Relaxed point defects in Ba2TiO4 (P21/c)

Each is one defect in a periodic cell, named by the atoms that it adds and removes. Nearby atoms may have rearranged, and its site needn't be the most stable one. Unless it was free, the lattice is the bulk crystal's, which may come from another functional.

One interstitial Li atom (Ba16LiO32Ti8, charge +1), loosely relaxed in r2SCAN:
57
Lattice="6.1478 -7.6821 0.0352 6.1478 7.6821 0.0352 0.6161 0 10.5391" pbc="T T T"
O 7.483 -3.872 0.699
Ba 1.52 1.269 0.704
O 7.445 3.816 0.732
Ba 7.568 1.238 0.805
O 4.241 1.427 0.783
O 10.29 1.431 0.795
Ti 7.781 -2.115 0.881
Ti 7.79 5.567 0.937
O 6.219 -1.334 1.442
O 6.294 6.482 1.513
O 9.166 -1.818 2.034
Ba 4.881 -3.811 2.09
Ba 4.912 3.893 2.13
O 2.835 -1.831 2.245
Li 0.966 -0.965 3.211
Ba 4.63 0.002 3.188
Ba 10.581 0.109 3.181
O 6.492 -5.705 3.277
O 6.439 2.02 3.334
O 3.286 2.512 3.812
O 9.387 2.482 3.858
O 5.763 5.533 4.338
Ti 1.749 1.702 4.369
Ti 7.838 1.687 4.438
Ba 8.013 -2.652 4.493
O 2.02 -0.088 4.504
O 5.257 -2.493 4.554
O 8.133 -0.077 4.59
Ba 8.363 4.871 4.846
O 7.585 -5.235 6.048
O 4.75 0.082 5.997
O 10.893 0.097 6.033
Ti 5.187 6.037 6.02
Ba 4.955 -5.063 6.149
O 7.579 2.475 6.077
Ba 4.892 2.638 6.105
Ti 5.118 -1.667 6.186
O 9.816 -2.576 6.516
O 3.671 -2.439 6.975
O 6.611 -1.985 7.176
O 6.534 5.689 7.203
Ba 2.177 0.033 7.366
Ba 8.378 0.033 7.372
Ba 8.11 -3.794 8.451
Ba 8.045 3.876 8.545
O 3.733 1.843 8.594
O 9.885 1.881 8.581
O 6.665 -6.27 9.07
O 6.685 1.406 9.07
Ba 5.334 -1.168 9.644
Ti 5.126 -5.479 9.677
Ti 5.152 2.193 9.689
O 8.769 -1.358 9.784
Ba 11.453 -1.148 9.755
O 5.406 3.97 9.848
O 5.397 -3.713 9.864
O 2.671 -1.313 9.852

One interstitial Li atom (Ba16LiO32Ti8, charge -1, atomic moments summing to 1.2 μB), loosely relaxed in r2SCAN:
57
Lattice="6.1478 -7.6821 0.0352 6.1478 7.6821 0.0352 0.6161 0 10.5391" pbc="T T T"
Ba 7.663 1.292 0.615
O 7.589 -3.934 0.653
Ba 1.456 1.214 0.747
O 4.177 1.436 0.747
O 7.506 3.84 0.725
O 10.43 1.446 0.818
Ti 7.938 -2.172 0.926
Ti 7.793 5.597 0.874
O 6.216 6.375 1.406
O 6.434 -1.101 1.549
O 3.073 -1.762 1.944
Ba 4.961 -3.804 2.123
Ba 4.806 3.9 2.093
O 8.91 -2.021 2.542
Li 7.642 -0.705 2.977
Ba 10.703 0.009 3.159
Ba 4.621 0.077 3.195
O 6.494 -5.715 3.256
O 6.378 2.21 3.496
O 3.252 2.45 3.876
O 9.486 2.554 3.882
Ti 7.903 1.669 4.327
Ti 1.7 1.63 4.39
O 5.363 -2.423 4.488
Ba 8.056 4.986 4.48
O 5.358 5.221 4.502
O 2.031 -0.126 4.557
O 7.881 -0.139 4.696
Ba 8.081 -2.828 4.848
O 4.706 0.084 6.016
O 10.798 0.072 5.986
O 7.72 2.44 6.047
O 7.464 -5.292 6.052
Ba 4.771 -5.048 6.094
Ti 5.036 -1.683 6.129
Ba 5.023 2.629 6.061
Ti 11.217 -1.675 6.153
O 3.512 -2.514 6.7
O 9.774 -2.524 6.882
O 6.456 -2.053 7.211
O 6.522 5.707 7.174
Ba 2.187 0.016 7.348
Ba 8.254 0.011 7.363
Ba 8.019 -3.801 8.525
O 3.663 1.891 8.548
Ba 8.038 3.882 8.454
O 9.83 1.824 8.685
O 6.662 -6.308 9.05
O 6.543 1.327 8.953
Ba 11.334 -1.201 9.638
Ti 5.09 2.19 9.632
Ti 5.156 -5.498 9.682
O 2.639 -1.348 9.742
O 5.502 3.936 9.733
O 8.63 -1.318 9.754
O 5.44 -3.729 9.854
Ba 5.411 -1.152 9.868

One interstitial Li atom (Ba16LiO32Ti8, charge -3), loosely relaxed in r2SCAN:
57
Lattice="6.1478 -7.6821 0.0352 6.1478 7.6821 0.0352 0.6161 0 10.5391" pbc="T T T"
Ba 1.55 0.944 0.35
O 8.199 -4.037 0.569
O 7.556 3.662 0.726
Ba 7.656 1.075 0.836
O 4.259 1.345 0.751
O 10.366 1.32 0.863
Ti 7.865 5.417 0.905
Ti 7.841 -2.263 1.093
O 6.289 6.218 1.371
O 6.22 -1.27 1.475
O 9.345 -1.586 1.846
O 3.016 -1.883 2.1
Ba 4.869 3.884 2.069
Li 8.074 -4.619 2.308
Ba 5.005 -3.886 2.281
O 6.935 -6.058 2.607
Ba 4.66 0.036 3.117
Ba 11.004 0.054 3.273
O 6.481 2.111 3.333
O 3.139 2.707 3.722
O 9.47 2.486 4.015
Ti 7.695 -6.048 4.354
O 5.232 -2.37 4.51
Ti 7.863 1.747 4.49
Ba 7.999 5.081 4.519
O 5.275 5.228 4.586
Ba 7.99 -2.607 4.745
O 8.03 -0.027 4.651
O 1.176 -0.126 4.827
O 4.533 0.084 5.895
Ba 4.625 2.695 5.934
Ti 4.93 -1.664 6.141
O 7.43 2.501 6.104
O 7.85 -5.226 6.154
Ba 5.05 -5.055 6.235
O 10.681 0.096 6.217
Ti 11.211 -1.627 6.266
O 3.42 -2.51 6.71
O 9.781 -2.494 6.989
O 6.394 -2.02 7.199
Ba 2.093 0.034 7.299
Ba 8.253 0.01 7.415
O 6.456 5.752 7.358
Ba 8.076 -3.822 8.533
Ba 7.969 3.832 8.467
O 3.724 1.789 8.583
O 9.73 1.812 8.829
O 6.49 -6.414 8.972
O 6.653 1.313 9.085
Ti 5.146 2.151 9.666
Ti 5.086 -5.555 9.767
O 2.769 -1.527 9.783
O 8.436 -1.435 9.8
Ba 11.189 -1.266 9.805
Ba 5.488 -1.232 9.811
O 5.545 3.905 9.792
O 5.606 -3.831 9.957

One interstitial Li atom (Ba16LiO32Ti8, charge -2, atomic moments summing to 0.6 μB), loosely relaxed in r2SCAN:
57
Lattice="6.1478 -7.6821 0.0352 6.1478 7.6821 0.0352 0.6161 0 10.5391" pbc="T T T"
Ba 1.526 0.941 0.364
O 8.047 -4.017 0.598
O 7.559 3.665 0.734
Ba 7.673 1.105 0.844
O 4.239 1.355 0.777
O 10.36 1.342 0.858
Ti 7.877 5.417 0.919
Ti 7.833 -2.223 1.025
O 6.304 6.223 1.388
O 6.22 -1.345 1.474
O 9.33 -1.604 1.825
O 3.034 -1.909 2.112
Ba 4.9 3.892 2.079
Li 8.09 -4.639 2.314
Ba 5.002 -3.907 2.266
O 6.912 -6.023 2.634
Ba 4.673 0.022 3.126
Ba 10.998 0.035 3.267
O 6.483 2.099 3.323
O 3.121 2.723 3.712
O 9.484 2.473 3.978
Ti 7.704 -6.037 4.373
O 5.27 -2.38 4.512
Ti 7.873 1.744 4.472
Ba 7.992 5.09 4.536
O 8.03 -0.03 4.632
O 5.259 5.222 4.584
Ba 8.019 -2.618 4.752
O 1.162 -0.119 4.826
O 4.542 0.075 5.891
Ba 4.638 2.685 5.954
Ti 4.949 -1.67 6.138
O 7.451 2.496 6.089
O 7.859 -5.226 6.162
Ba 5.027 -5.054 6.245
O 10.672 0.1 6.198
Ti 11.196 -1.623 6.257
O 3.441 -2.513 6.716
O 9.751 -2.48 6.966
O 6.412 -2.01 7.205
Ba 2.098 0.028 7.299
O 6.44 5.739 7.349
Ba 8.255 0.033 7.407
Ba 8.071 -3.841 8.519
Ba 7.97 3.831 8.47
O 3.72 1.774 8.611
O 9.742 1.833 8.801
O 6.499 -6.406 8.974
O 6.656 1.31 9.109
Ti 5.143 2.14 9.687
Ti 5.088 -5.542 9.754
O 2.763 -1.521 9.795
O 8.521 -1.422 9.82
Ba 5.447 -1.241 9.785
Ba 11.249 -1.247 9.8
O 5.506 3.901 9.816
O 5.588 -3.813 9.941

One interstitial Li atom (Ba16LiO32Ti8, atomic moments summing to 0.5 μB), loosely relaxed in r2SCAN:
57
Lattice="6.1478 -7.6821 0.0352 6.1478 7.6821 0.0352 0.6161 0 10.5391" pbc="T T T"
Ba 7.69 1.309 0.598
O 7.45 -3.912 0.694
O 7.49 3.83 0.747
Ba 1.459 1.214 0.758
O 4.181 1.419 0.779
O 10.436 1.445 0.813
Ti 7.817 -2.173 0.901
Ti 7.781 5.591 0.885
O 6.218 6.379 1.427
O 6.373 -1.245 1.557
O 3.063 -1.751 1.935
Ba 4.887 -3.818 2.127
Ba 4.885 3.864 2.119
O 9.042 -1.892 2.232
Li 7.693 -0.669 2.922
Ba 10.758 0.049 3.194
Ba 4.599 0.075 3.211
O 6.493 -5.677 3.27
O 6.36 2.205 3.548
O 3.25 2.478 3.853
O 9.467 2.558 3.888
Ti 7.907 1.654 4.331
Ti 1.707 1.658 4.39
O 5.383 -2.432 4.498
O 2.031 -0.103 4.542
Ba 8.047 4.994 4.503
O 5.337 5.248 4.497
O 7.938 -0.177 4.657
Ba 8.095 -2.819 4.754
O 4.714 0.079 6.015
O 10.797 0.07 6.01
O 7.493 -5.249 6.052
Ba 4.779 -5.044 6.091
Ti 5.054 -1.686 6.135
O 7.724 2.395 6.065
Ba 5.027 2.626 6.071
Ti 11.192 -1.681 6.165
O 3.525 -2.505 6.719
O 9.72 -2.532 6.833
O 6.467 -2.033 7.24
O 6.493 5.698 7.201
Ba 2.181 0.019 7.321
Ba 8.262 0.015 7.357
Ba 8.027 3.864 8.449
Ba 8.03 -3.836 8.49
O 3.654 1.844 8.613
O 9.828 1.813 8.701
O 6.667 -6.311 9.043
O 6.559 1.347 8.987
Ti 5.161 -5.494 9.676
O 2.584 -1.365 9.738
Ba 11.49 -1.173 9.672
Ti 5.089 2.182 9.673
O 5.422 -3.719 9.827
O 8.826 -1.37 9.847
Ba 5.279 -1.162 9.773
O 5.414 3.949 9.83
